Relaxed structures from a DFT study of these cases:
- methoxo(methyl)bis(methylcyclopentadienyl)hafnium adsorbed on a full inhibitor layer of butanethiol (bound by BuSH + OH* → C4H9S* + H2O; 3.3 per nm²) on amorphous HfO2 with 6.7 OH per nm²
- the reaction [C4H9S]* + Hf(MeCp)2Me(OMe) → Me* + [C4H9S]Hf(MeCp)2(OMe) (Hf(MeCp)2Me(OMe) = methoxo(methyl)bis(methylcyclopentadienyl)hafnium) at a full inhibitor layer of butanethiol (bound by BuSH + OH* → C4H9S* + H2O; 3.3 per nm²) on amorphous HfO2 with 6.7 OH per nm²
- the reaction O-H* + Hf(MeCp)2Me(OMe) → O-Hf(MeCp)2Me* + MeOH (Hf(MeCp)2Me(OMe) = methoxo(methyl)bis(methylcyclopentadienyl)hafnium) at a full inhibitor layer of butanethiol (bound by BuSH + OH* → C4H9S* + H2O; 3.3 per nm²) on amorphous HfO2 with 6.7 OH per nm²
- the reaction O-H* + Hf(MeCp)2Me(OMe) → O-Hf(MeCp)2(OMe)* + CH4 (Hf(MeCp)2Me(OMe) = methoxo(methyl)bis(methylcyclopentadienyl)hafnium) at a full inhibitor layer of butanethiol (bound by BuSH + OH* → C4H9S* + H2O; 3.3 per nm²) on amorphous HfO2 with 6.7 OH per nm²
- methoxo(methyl)bis(methylcyclopentadienyl)hafnium adsorbed on a full inhibitor layer of butanethiol (bound by BuSH + OH* → C4H9S* + H2O; 3.3 per nm²), less one molecule per cell, on amorphous HfO2 with 6.7 OH per nm²
- the reaction O-H* + Hf(MeCp)2Me(OMe) → O-Hf(MeCp)2Me* + MeOH (Hf(MeCp)2Me(OMe) = methoxo(methyl)bis(methylcyclopentadienyl)hafnium) at a full inhibitor layer of butanethiol (bound by BuSH + OH* → C4H9S* + H2O; 3.3 per nm²), less one molecule per cell, on amorphous HfO2 with 6.7 OH per nm²
- the reaction O-H* + Hf(MeCp)2Me(OMe) → O-Hf(MeCp)2(OMe)* + CH4 (Hf(MeCp)2Me(OMe) = methoxo(methyl)bis(methylcyclopentadienyl)hafnium) at a full inhibitor layer of butanethiol (bound by BuSH + OH* → C4H9S* + H2O; 3.3 per nm²), less one molecule per cell, on amorphous HfO2 with 6.7 OH per nm²
- the reaction [C4H9S]* + Hf(MeCp)2Me(OMe) → Me* + [C4H9S]Hf(MeCp)2(OMe) (Hf(MeCp)2Me(OMe) = methoxo(methyl)bis(methylcyclopentadienyl)hafnium) at a full inhibitor layer of butanethiol (bound by BuSH + OH* → C4H9S* + H2O; 3.3 per nm²), less one molecule per cell, on amorphous HfO2 with 6.7 OH per nm²

They can include metastable forms and reference structures, such as a clean host or a free molecule. Learned potentials proposed many of the starting structures, and made any amorphous part.

A slab (C12H38Hf28O60S3), relaxed in r2SCAN+rVV10 with the first 49 atoms held:
141
Lattice="11.0452 0 0 -0.3012 10.8186 0 0 0 30" pbc="T T F"
H 3.936 6.808 6
O 4.147 7.473 6.655
H 0.503 1.544 7.021
H 2.618 3.776 7.005
O 1.034 0.885 7.479
O 1.971 3.436 7.627
H 6.892 8.544 7.691
O 1.544 9.102 7.87
O 9.528 8.735 8.066
Hf 3.057 7.979 8.209
H 4.377 10.627 8.22
O 2.018 6.307 8.3
O 4.565 9.685 8.312
O 6.901 8.257 8.61
Hf -0.088 9.996 8.559
O 10.165 4.413 8.75
Hf 2.333 1.742 8.914
O 4.261 1.958 8.916
Hf 1.026 4.792 8.981
H 6.879 6.044 8.958
O 9.872 0.572 9.287
O 6.962 5.309 9.578
O 7.571 2.533 9.751
Hf 8.725 8.243 9.782
O 1.72 0.124 9.932
Hf 5.617 9.168 10.042
O 1.548 3.061 10.13
Hf 8.717 4.309 10.109
O 3.958 7.954 10.117
Hf 5.618 2.347 10.356
O 9.403 6.454 10.389
O 10.53 9.066 10.431
O 5.564 0.263 10.567
Hf 8.797 1.012 10.78
O 7.66 9.826 10.836
O 0.983 5.385 10.872
O 5.046 4.194 10.951
O 6.887 7.56 10.973
O 9.74 2.813 11.216
Hf 6.206 5.764 11.69
O 1.466 8.172 11.661
Hf 0.733 10.249 11.7
Hf -0.152 6.857 11.828
Hf 0.517 3.438 11.92
O 7.726 4.499 11.956
O 4.279 2.079 12.061
O 6.846 1.814 12.203
Hf 3.387 7.977 12.179
O 5.192 9.052 12.168
O 9.97 0.191 12.261
O 1.008 1.501 12.363
O 4.18 6.152 12.357
O 10.281 5.034 12.614
O 2.801 10.185 12.586
Hf 5.136 0.318 12.68
Hf 7.379 8.713 12.735
Hf 4.023 3.964 12.802
O 9.397 8.117 12.797
O 2.036 4.128 13.181
O 6.827 6.866 13.4
O 6.666 10.446 13.536
Hf 7.381 3.183 13.597
O 5.777 4.391 13.613
O 0.425 9.895 13.711
O 0.393 6.853 13.911
Hf 10.782 1.073 13.997
O 8.841 1.791 14.282
O -0.026 3.142 14.264
O 3.035 8.071 14.263
O 3.786 2.766 14.523
O 4.421 0.156 14.633
Hf 10.278 5.126 14.597
Hf 10.135 8.606 14.743
Hf 2.227 10.088 14.735
O 8.275 4.736 14.833
O 7.897 8.705 14.917
O 6.457 1.914 15.024
O 1.58 1.161 15.064
Hf 1.934 3.317 15.141
Hf 7.889 0.247 15.151
H 4.891 7.552 15.177
Hf 7.494 6.66 15.273
O 3.297 5.22 15.384
Hf 1.888 6.833 15.415
O 9.58 10.532 15.352
O 9.513 6.83 15.608
O 5.469 7.099 15.818
O 0.912 8.605 15.834
O 0.826 5.035 15.853
Hf 4.628 1.708 15.985
H 6.315 3.572 16.704
O 5.355 3.599 16.783
O 2.879 2.684 16.941
Hf 4.507 5.52 16.897
O 3.027 7.114 17.166
S 3.162 10.374 17.198
H 9.495 2.344 17.286
H 8.047 3.897 17.256
S 6.771 0.602 17.401
H 0.027 3.152 17.363
H 3.19 8.051 17.391
H 0.809 10.453 17.635
H 3.042 3.31 17.679
S 7.011 6.001 17.764
C 10.345 2.57 17.936
H 8.381 9.141 18.06
H 10.809 1.618 18.197
C 7.9 4.456 18.185
H 9.888 5.283 18.189
H 5.944 9.188 18.158
C 1.69 10.722 18.222
H 1.979 0.982 18.386
O 3.588 4.815 18.528
C 6.499 10.027 18.584
H 7.241 3.875 18.834
C 9.246 4.687 18.85
C 7.931 9.638 18.928
H 2.921 5.34 18.976
H 8.515 10.549 19.102
C 9.926 3.353 19.175
H 1.715 8.877 19.324
C 1.717 9.954 19.532
H 5.955 10.377 19.462
H 9.249 2.744 19.786
H 10.808 3.546 19.792
H 9.099 5.27 19.764
H 10.645 10.114 19.859
H 7.371 7.868 20.025
H 2.649 10.169 20.067
H 9.048 8.33 20.205
C 8.03 8.732 20.156
C 0.524 10.304 20.416
H 0.839 0.56 20.631
H 0.458 8.44 21.523
C 7.709 9.452 21.46
H 6.671 9.788 21.498
H 8.346 10.333 21.585
C 0.512 9.514 21.718
H 7.87 8.8 22.321
H 1.421 9.699 22.296
H 10.703 9.782 22.343

A slab (C26H58Hf29O61S3), relaxed in r2SCAN+rVV10 with the first 49 atoms held:
177
Lattice="11.0452 0 0 -0.3012 10.8186 0 0 0 32.5" pbc="T T F"
H 3.936 6.808 6
O 4.147 7.473 6.655
H 0.503 1.544 7.021
H 2.618 3.776 7.005
O 1.034 0.885 7.479
O 1.971 3.436 7.627
H 6.892 8.544 7.691
O 1.544 9.102 7.869
O 9.528 8.735 8.066
Hf 3.057 7.979 8.209
H 4.377 10.627 8.22
O 2.018 6.307 8.3
O 4.565 9.685 8.312
O 6.901 8.257 8.61
Hf -0.088 9.996 8.559
O 10.165 4.413 8.75
Hf 2.333 1.742 8.914
O 4.261 1.958 8.916
Hf 1.026 4.792 8.981
H 6.879 6.044 8.958
O 9.872 0.572 9.287
O 6.962 5.309 9.578
O 7.571 2.533 9.751
Hf 8.725 8.243 9.782
O 1.72 0.124 9.932
Hf 5.617 9.168 10.042
O 1.548 3.061 10.13
Hf 8.717 4.309 10.109
O 3.958 7.954 10.117
Hf 5.618 2.347 10.356
O 9.403 6.454 10.389
O 10.53 9.066 10.431
O 5.564 0.263 10.567
Hf 8.797 1.012 10.78
O 7.66 9.826 10.836
O 0.983 5.385 10.872
O 5.046 4.194 10.951
O 6.887 7.56 10.973
O 9.74 2.813 11.216
Hf 6.206 5.764 11.69
O 1.466 8.172 11.661
Hf 0.733 10.249 11.7
Hf -0.152 6.857 11.828
Hf 0.517 3.438 11.92
O 7.726 4.499 11.956
O 4.279 2.079 12.061
O 6.846 1.814 12.203
Hf 3.387 7.977 12.179
O 5.192 9.052 12.168
O 9.97 0.189 12.262
O 1.008 1.5 12.356
O 4.175 6.147 12.358
O 10.28 5.029 12.602
O 2.804 10.183 12.589
Hf 5.134 0.315 12.679
Hf 7.376 8.714 12.736
Hf 4.024 3.964 12.795
O 9.394 8.115 12.79
O 2.046 4.142 13.193
O 6.817 6.87 13.395
O 6.657 10.449 13.541
Hf 7.373 3.186 13.606
O 5.771 4.399 13.614
O 0.427 9.893 13.706
O 0.395 6.843 13.903
Hf 10.783 1.071 13.992
O -0.022 3.14 14.249
O 8.835 1.792 14.278
O 3.036 8.06 14.259
O 4.411 0.17 14.639
O 3.81 2.816 14.571
Hf 10.275 5.125 14.586
Hf 10.135 8.604 14.733
Hf 2.228 10.085 14.733
O 8.281 4.738 14.805
O 7.899 8.705 14.911
O 1.586 1.155 15.046
O 6.443 1.933 15.044
Hf 7.891 0.248 15.148
Hf 1.921 3.331 15.153
H 4.91 7.565 15.2
Hf 7.506 6.646 15.262
O 9.58 10.53 15.346
Hf 1.894 6.815 15.413
O 3.262 5.189 15.537
O 9.516 6.83 15.592
O 5.498 7.123 15.837
O 0.904 8.593 15.821
O 0.793 5.022 15.867
Hf 4.636 1.721 15.99
H 9.481 2.443 16.87
O 2.714 2.589 16.967
Hf 4.537 5.625 17.009
O 5.14 3.57 17.072
O 3.012 7.175 17.127
H 7.756 3.728 17.236
S 3.129 10.363 17.232
S 6.746 0.52 17.385
H 3.142 8.101 17.41
H 0.083 2.682 17.471
H 3.018 3.203 17.644
H 0.81 10.002 17.608
C 10.15 2.259 17.718
S 7.09 5.966 17.736
H 10.27 1.178 17.806
H 6.17 8.983 17.859
H 1.585 0.839 17.998
H 5.315 3.348 18.011
C 7.779 4.325 18.147
H 9.876 4.868 18.131
C 1.554 10.61 18.128
H 8.53 9.28 18.303
C 6.468 9.853 18.447
H 1.41 4.405 18.652
C 9.161 4.341 18.774
H 7.079 3.873 18.855
O 4.044 5.396 18.879
C 9.609 2.891 18.993
C 7.847 9.663 19.07
H 5.7 10.012 19.205
H 8.751 2.308 19.353
H 8.244 10.638 19.376
H 4.612 0.926 19.539
H 2.252 2.019 19.547
C 1.611 10.21 19.593
C 1.597 4.132 19.682
H 9.129 4.887 19.723
H 1.18 6.83 19.681
H 1.953 9.171 19.681
H 10.585 9.684 19.732
H 10.369 2.849 19.776
O 4.987 2.924 19.891
H 7.264 7.823 20.007
H 2.646 0 20.133
H 0.165 0.556 20.051
H 6.208 1.299 20.212
C 5.148 1.576 20.243
C 2.031 2.881 20.156
C 0.236 10.361 20.237
C 7.818 8.725 20.275
H 6.843 5.734 20.43
H 8.839 8.396 20.499
Hf 3.943 4.481 20.576
C 1.027 6.445 20.691
C 1.471 5.02 20.78
H -0.036 6.544 20.93
H 4.849 7.461 20.892
C 6.102 5.647 21.211
H 4.774 1.367 21.254
H 7.385 3.186 21.287
H 6.187 9.7 21.345
H 1.578 7.085 21.384
C 5.049 6.561 21.456
C 7.214 9.37 21.516
C 2.176 2.974 21.563
C 0.232 10.091 21.735
H 7.793 10.247 21.82
C 1.811 4.287 21.945
H 0.592 9.084 21.957
H 3.511 9.534 21.983
C 6.003 4.583 22.136
H 2.5 2.183 22.225
H 10.274 10.186 22.154
C 6.968 3.452 22.26
H 0.881 10.796 22.259
H 7.191 8.67 22.354
C 4.276 6.054 22.518
H 6.504 2.562 22.686
H 7.801 3.734 22.91
C 4.857 4.821 22.929
H 3.404 6.521 22.948
H 1.809 4.673 22.953
C 3.666 9.645 23.055
H 3.774 10.702 23.296
H 4.565 9.11 23.35
H 2.805 9.244 23.586
H 4.498 4.183 23.724

A slab (C25H54Hf29O61S3), relaxed in r2SCAN+rVV10 with the first 49 atoms held:
172
Lattice="11.0452 0 0 -0.3012 10.8186 0 0 0 32.5" pbc="T T F"
H 3.936 6.808 6
O 4.147 7.473 6.655
H 0.503 1.544 7.021
H 2.618 3.776 7.005
O 1.034 0.885 7.479
O 1.971 3.436 7.627
H 6.892 8.544 7.691
O 1.544 9.102 7.869
O 9.528 8.735 8.066
Hf 3.057 7.979 8.209
H 4.377 10.627 8.22
O 2.018 6.307 8.3
O 4.565 9.685 8.312
O 6.901 8.257 8.61
Hf -0.088 9.996 8.559
O 10.165 4.413 8.75
Hf 2.333 1.742 8.914
O 4.261 1.958 8.916
Hf 1.026 4.792 8.981
H 6.879 6.044 8.958
O 9.872 0.572 9.287
O 6.962 5.309 9.578
O 7.571 2.533 9.751
Hf 8.725 8.243 9.782
O 1.72 0.124 9.932
Hf 5.617 9.168 10.042
O 1.548 3.061 10.13
Hf 8.717 4.309 10.109
O 3.958 7.954 10.117
Hf 5.618 2.347 10.356
O 9.403 6.454 10.389
O 10.53 9.066 10.431
O 5.564 0.263 10.567
Hf 8.797 1.012 10.78
O 7.66 9.826 10.836
O 0.983 5.385 10.872
O 5.046 4.194 10.951
O 6.887 7.56 10.973
O 9.74 2.813 11.216
Hf 6.206 5.764 11.69
O 1.466 8.172 11.661
Hf 0.733 10.249 11.7
Hf -0.152 6.857 11.828
Hf 0.517 3.438 11.92
O 7.726 4.499 11.956
O 4.279 2.079 12.061
O 6.846 1.814 12.203
Hf 3.387 7.977 12.179
O 5.192 9.052 12.168
O 9.978 0.194 12.258
O 1.013 1.505 12.367
O 4.181 6.152 12.36
O 10.28 5.032 12.614
O 2.801 10.187 12.586
Hf 5.132 0.316 12.677
Hf 7.379 8.712 12.737
Hf 4.019 3.962 12.8
O 9.398 8.121 12.794
O 2.034 4.146 13.19
O 6.829 6.863 13.402
O 6.663 10.447 13.533
Hf 7.388 3.181 13.586
O 5.775 4.382 13.61
O 0.43 9.902 13.712
O 0.392 6.852 13.912
Hf 10.789 1.077 14.001
O 8.844 1.79 14.268
O -0.023 3.147 14.268
O 3.027 8.076 14.262
O 3.769 2.769 14.518
O 4.419 0.163 14.632
Hf 10.273 5.128 14.599
Hf 10.137 8.609 14.741
Hf 2.228 10.093 14.739
O 8.272 4.733 14.832
O 7.898 8.709 14.915
O 6.464 1.922 15.031
Hf 7.892 0.245 15.146
O 1.58 1.169 15.085
Hf 1.931 3.34 15.151
H 4.919 7.59 15.227
Hf 7.498 6.655 15.277
O 9.583 10.533 15.349
O 3.261 5.217 15.445
Hf 1.887 6.834 15.419
O 9.511 6.835 15.604
O 0.907 8.613 15.836
O 0.798 5.037 15.876
O 5.501 7.127 15.855
Hf 4.626 1.72 15.978
H 6.25 3.639 16.398
O 5.331 3.632 16.686
H 9.401 2.364 16.928
O 2.887 2.708 16.973
Hf 4.504 5.563 16.956
O 3.038 7.168 17.139
H 7.837 3.726 17.235
S 3.153 10.408 17.219
S 6.751 0.549 17.381
H 3.178 8.105 17.377
H -0.036 2.788 17.509
H 0.805 10.327 17.631
H 3.128 3.347 17.67
C 10.09 2.253 17.771
S 7.041 5.926 17.756
H 10.333 1.192 17.85
H 6.114 9.056 17.993
H 1.83 1.003 18.245
C 7.71 4.274 18.171
H 8.535 9.369 18.214
C 1.645 10.738 18.194
H 9.776 4.838 18.352
H 0.725 5.846 18.411
C 6.491 9.937 18.517
O 3.788 4.928 18.652
H 6.936 3.769 18.754
H 1.45 3.35 18.905
C 9.032 4.262 18.909
C 7.905 9.717 19.043
C 9.497 2.808 19.059
H 5.789 10.172 19.319
H 8.641 2.193 19.36
H 8.321 10.679 19.362
H 4.425 1.601 19.52
C 0.773 6.166 19.453
H 1.469 7.006 19.494
H 1.948 9.041 19.471
H 4.876 7.498 19.62
C 1.71 10.107 19.573
H 10.831 6.538 19.743
H 10.639 9.823 19.698
H 10.234 2.739 19.861
C 1.514 3.711 19.919
H 8.925 4.739 19.888
H 7.487 7.793 19.902
H 6.04 1.575 20.246
C 7.972 8.724 20.201
H 2.529 10.548 20.154
C 1.213 5.038 20.331
C 0.387 10.258 20.315
H 0.443 0.503 20.417
C 4.993 1.845 20.431
H 9.022 8.472 20.383
H 6.696 5.721 20.49
Hf 3.704 4.734 20.621
C 4.858 6.977 20.567
O 4.903 3.193 20.771
H 2.274 1.943 21.029
C 1.947 2.972 21.035
C 5.822 6.051 21.03
H 4.62 1.204 21.244
H 6.285 9.45 21.377
C 3.852 7.085 21.549
H 2.973 7.71 21.492
C 7.353 9.249 21.489
H 0.576 8.518 21.59
C 1.453 5.094 21.724
C 0.398 9.593 21.684
H 7.837 10.179 21.804
C 1.927 3.833 22.16
H 10.493 9.726 22.205
C 5.436 5.602 22.317
H 1.318 5.967 22.346
H 7.453 8.522 22.298
H 1.187 10.007 22.317
H 6.655 3.865 22.559
C 4.211 6.23 22.627
H 2.212 3.571 23.168
C 6.197 4.644 23.17
H 3.646 6.084 23.537
H 6.99 5.161 23.718
H 5.549 4.16 23.903

A slab (C12H38Hf28O60S3), relaxed in r2SCAN+rVV10 with the first 49 atoms held:
141
Lattice="11.0452 0 0 -0.3012 10.8186 0 0 0 30" pbc="T T F"
H 3.936 6.808 6
O 4.147 7.473 6.655
H 0.503 1.544 7.021
H 2.618 3.776 7.005
O 1.034 0.885 7.479
O 1.971 3.436 7.627
H 6.892 8.544 7.691
O 1.544 9.102 7.87
O 9.528 8.735 8.066
Hf 3.057 7.979 8.209
H 4.377 10.627 8.22
O 2.018 6.307 8.3
O 4.565 9.685 8.312
O 6.901 8.257 8.61
Hf -0.088 9.996 8.559
O 10.165 4.413 8.75
Hf 2.333 1.742 8.914
O 4.261 1.958 8.916
Hf 1.026 4.792 8.981
H 6.879 6.044 8.958
O 9.872 0.572 9.287
O 6.962 5.309 9.578
O 7.571 2.533 9.751
Hf 8.725 8.243 9.782
O 1.72 0.124 9.932
Hf 5.617 9.168 10.042
O 1.548 3.061 10.13
Hf 8.717 4.309 10.109
O 3.958 7.954 10.117
Hf 5.618 2.347 10.356
O 9.403 6.454 10.389
O 10.53 9.066 10.431
O 5.564 0.263 10.567
Hf 8.797 1.012 10.78
O 7.66 9.826 10.836
O 0.983 5.385 10.872
O 5.046 4.194 10.951
O 6.887 7.56 10.973
O 9.74 2.813 11.216
Hf 6.206 5.764 11.69
O 1.466 8.172 11.661
Hf 0.733 10.249 11.7
Hf -0.152 6.857 11.828
Hf 0.517 3.438 11.92
O 7.726 4.499 11.956
O 4.279 2.079 12.061
O 6.846 1.814 12.203
Hf 3.387 7.977 12.179
O 5.192 9.052 12.168
O 9.966 0.19 12.262
O 1.004 1.501 12.361
O 4.178 6.15 12.358
O 10.279 5.03 12.611
O 2.8 10.187 12.589
Hf 5.134 0.318 12.681
Hf 7.376 8.714 12.736
Hf 4.023 3.962 12.804
O 9.396 8.118 12.796
O 2.037 4.127 13.184
O 6.822 6.869 13.4
O 6.662 10.448 13.537
Hf 7.382 3.183 13.598
O 5.776 4.388 13.617
O 0.424 9.898 13.709
O 0.398 6.846 13.903
Hf 10.778 1.073 13.994
O 8.84 1.794 14.285
O -0.028 3.142 14.271
O 3.044 8.071 14.262
O 3.788 2.762 14.53
O 4.423 0.149 14.642
Hf 10.28 5.125 14.592
Hf 10.133 8.61 14.737
Hf 2.226 10.086 14.736
O 8.277 4.74 14.828
O 7.895 8.707 14.916
O 6.46 1.918 15.039
O 1.574 1.161 15.064
Hf 1.932 3.315 15.145
Hf 7.883 0.25 15.153
H 4.89 7.532 15.19
Hf 7.496 6.662 15.274
O 3.305 5.21 15.392
Hf 1.897 6.823 15.403
O 9.579 10.533 15.353
O 9.517 6.834 15.6
O 0.829 5.033 15.848
O 5.472 7.081 15.829
O 0.915 8.594 15.813
Hf 4.624 1.704 15.994
H 6.318 3.559 16.696
O 5.362 3.579 16.815
O 2.871 2.687 16.944
Hf 4.514 5.503 16.909
H 8.047 3.852 17.223
O 3.027 7.106 17.16
S 3.11 10.416 17.218
S 6.782 0.512 17.416
H 3.172 8.036 17.415
H 1.19 0.441 17.511
H 10.337 3.11 17.484
H 3.023 3.302 17.692
H 9.87 5.545 17.744
S 7.042 5.983 17.763
C 8.041 4.486 18.117
H 0.979 8.763 18.078
H 5.564 9.219 18.086
H 7.334 9.206 18.132
C 1.604 10.799 18.197
C 6.445 9.781 18.4
C 10.375 3.583 18.477
O 3.585 4.821 18.539
C 9.482 4.823 18.469
H 0.367 3.902 18.615
H 10.051 10.256 18.625
C 1.023 9.546 18.836
H 2.187 0.731 18.938
H 7.535 3.942 18.916
H 9.9 7.79 18.87
H 2.92 5.353 18.982
H 9.027 2.101 19.333
H 9.515 5.315 19.447
C 10.658 9.75 19.386
C 9.998 2.557 19.537
H 10.733 1.753 19.574
H 1.688 9.188 19.632
H 5.371 0.915 19.839
C 10.004 8.425 19.755
C 6.413 10.057 19.895
H 4.28 10.192 20.089
H 9.009 8.565 20.181
H 7.304 10.632 20.178
H 10.679 10.416 20.256
H 6.49 9.089 20.408
C 5.16 10.781 20.371
H 9.955 3.019 20.528
H 10.607 7.878 20.485
C 5.472 0.208 21.873
H 4.572 0.732 22.199
H 6.333 0.814 22.163
H 5.228 10.086 22.426

A slab (C26H58Hf29O61S3), relaxed in r2SCAN+rVV10 with the first 49 atoms held:
177
Lattice="11.0452 0 0 -0.3012 10.8186 0 0 0 32.5" pbc="T T F"
H 3.936 6.808 6
O 4.147 7.473 6.655
H 0.503 1.544 7.021
H 2.618 3.776 7.005
O 1.034 0.885 7.479
O 1.971 3.436 7.627
H 6.892 8.544 7.691
O 1.544 9.102 7.869
O 9.528 8.735 8.066
Hf 3.057 7.979 8.209
H 4.377 10.627 8.22
O 2.018 6.307 8.3
O 4.565 9.685 8.312
O 6.901 8.257 8.61
Hf -0.088 9.996 8.559
O 10.165 4.413 8.75
Hf 2.333 1.742 8.914
O 4.261 1.958 8.916
Hf 1.026 4.792 8.981
H 6.879 6.044 8.958
O 9.872 0.572 9.287
O 6.962 5.309 9.578
O 7.571 2.533 9.751
Hf 8.725 8.243 9.782
O 1.72 0.124 9.932
Hf 5.617 9.168 10.042
O 1.548 3.061 10.13
Hf 8.717 4.309 10.109
O 3.958 7.954 10.117
Hf 5.618 2.347 10.356
O 9.403 6.454 10.389
O 10.53 9.066 10.431
O 5.564 0.263 10.567
Hf 8.797 1.012 10.78
O 7.66 9.826 10.836
O 0.983 5.385 10.872
O 5.046 4.194 10.951
O 6.887 7.56 10.973
O 9.74 2.813 11.216
Hf 6.206 5.764 11.69
O 1.466 8.172 11.661
Hf 0.733 10.249 11.7
Hf -0.152 6.857 11.828
Hf 0.517 3.438 11.92
O 7.726 4.499 11.956
O 4.279 2.079 12.061
O 6.846 1.814 12.203
Hf 3.387 7.977 12.179
O 5.192 9.052 12.168
O 9.96 0.192 12.262
O 1.004 1.496 12.351
O 4.189 6.156 12.367
O 10.271 5.031 12.588
O 2.802 10.185 12.584
Hf 5.13 0.317 12.683
Hf 7.378 8.713 12.745
Hf 4.021 3.964 12.794
O 9.382 8.118 12.803
O 2.041 4.149 13.184
O 6.837 6.86 13.427
Hf 7.368 3.183 13.594
O 5.777 4.396 13.588
O 6.667 10.449 13.551
O 0.411 9.894 13.702
O 0.373 6.848 13.904
Hf 10.775 1.068 13.987
O -0.034 3.14 14.226
O 8.829 1.789 14.297
O 3.011 8.066 14.253
O 3.804 2.824 14.546
O 4.411 0.195 14.631
Hf 10.273 5.126 14.566
Hf 2.221 10.082 14.727
O 8.273 4.742 14.81
Hf 10.139 8.606 14.755
O 1.568 1.158 15.037
O 6.45 1.945 15.044
O 7.874 8.679 14.951
Hf 1.929 3.324 15.141
Hf 7.871 0.261 15.168
H 4.995 6.882 15.166
Hf 7.507 6.634 15.285
Hf 1.888 6.807 15.399
O 9.556 10.53 15.358
O 3.261 5.262 15.524
O 9.53 6.821 15.62
O 0.796 5.003 15.823
O 0.892 8.624 15.824
O 5.55 6.717 15.949
Hf 4.617 1.742 16.008
H 9.948 2.094 16.811
H 8.129 3.65 16.821
O 2.822 2.6 16.92
O 5.27 3.597 17.029
H 6.228 3.575 17.115
S 3.228 10.326 17.137
H 10.364 4.579 17.348
Hf 4.315 5.486 17.272
O 2.695 6.982 17.286
S 6.773 0.745 17.43
H 0.425 2.491 17.592
C 10.386 2.459 17.747
H 2.903 3.21 17.7
H 2.835 7.847 17.689
C 8.366 3.96 17.843
H 0.934 10.384 17.806
C 9.87 3.874 18.018
S 7.579 5.614 18.037
C 1.872 10.592 18.325
H 10.41 6.554 18.379
H 7.855 3.271 18.516
H 10.408 0.464 18.59
H 2.186 0.834 18.585
H 5.712 7.68 18.572
O 3.189 4.495 18.659
H 5.499 9.774 18.672
C 10.087 1.469 18.865
C 4.954 6.957 18.892
H 9.23 8.877 18.929
C 6.323 10.461 18.869
H 10.16 4.178 19.027
H 2.432 4.986 18.992
H 7.241 9.878 18.959
H 9.017 1.419 19.082
C 10.236 6.939 19.371
H 4.137 7.525 19.353
H 1.592 8.724 19.38
H 5.091 2.079 19.496
C 2.032 9.712 19.563
H 4.259 0.572 19.728
H 5.393 6.36 19.697
C 9.601 8.176 19.665
H 10.618 1.746 19.782
H 3.097 9.538 19.756
H 6.443 3.645 19.934
C 6.359 0.439 20.138
C 5.04 1.204 20.153
H 7.188 1.128 20.341
H 9.043 3.372 20.621
C 10.562 6.323 20.589
Hf 8.053 6.351 20.575
H 0.003 5.367 20.717
H 0.331 10.424 20.653
C 6.933 4.084 20.789
C 1.408 10.328 20.807
H 2.094 0.529 20.928
H 4.318 4.647 20.932
H 6.048 10.543 20.966
C 8.299 3.95 21.145
C 9.58 8.356 21.065
O 6.897 7.761 21.206
H 8.308 10.068 21.23
H 4.982 8.402 21.49
C 4.651 1.62 21.565
H 3.749 2.235 21.569
C 10.121 7.182 21.641
C 6.273 4.865 21.76
C 4.796 5.089 21.807
H 4.518 6.141 21.831
C 9.057 9.533 21.813
H 1.365 8.485 21.944
H 5.45 2.194 22.042
H 9.866 10.23 22.043
C 5.909 8.242 22.054
C 1.703 9.517 22.06
H 4.461 0.74 22.186
C 8.494 4.674 22.342
H 2.779 9.492 22.255
H 6.213 9.196 22.5
H 4.384 4.613 22.702
C 7.256 5.256 22.708
H 10.253 7.017 22.7
H 8.604 9.231 22.758
H 9.419 4.755 22.89
H 5.699 7.545 22.874
H 1.216 9.934 22.945
H 7.087 5.876 23.576
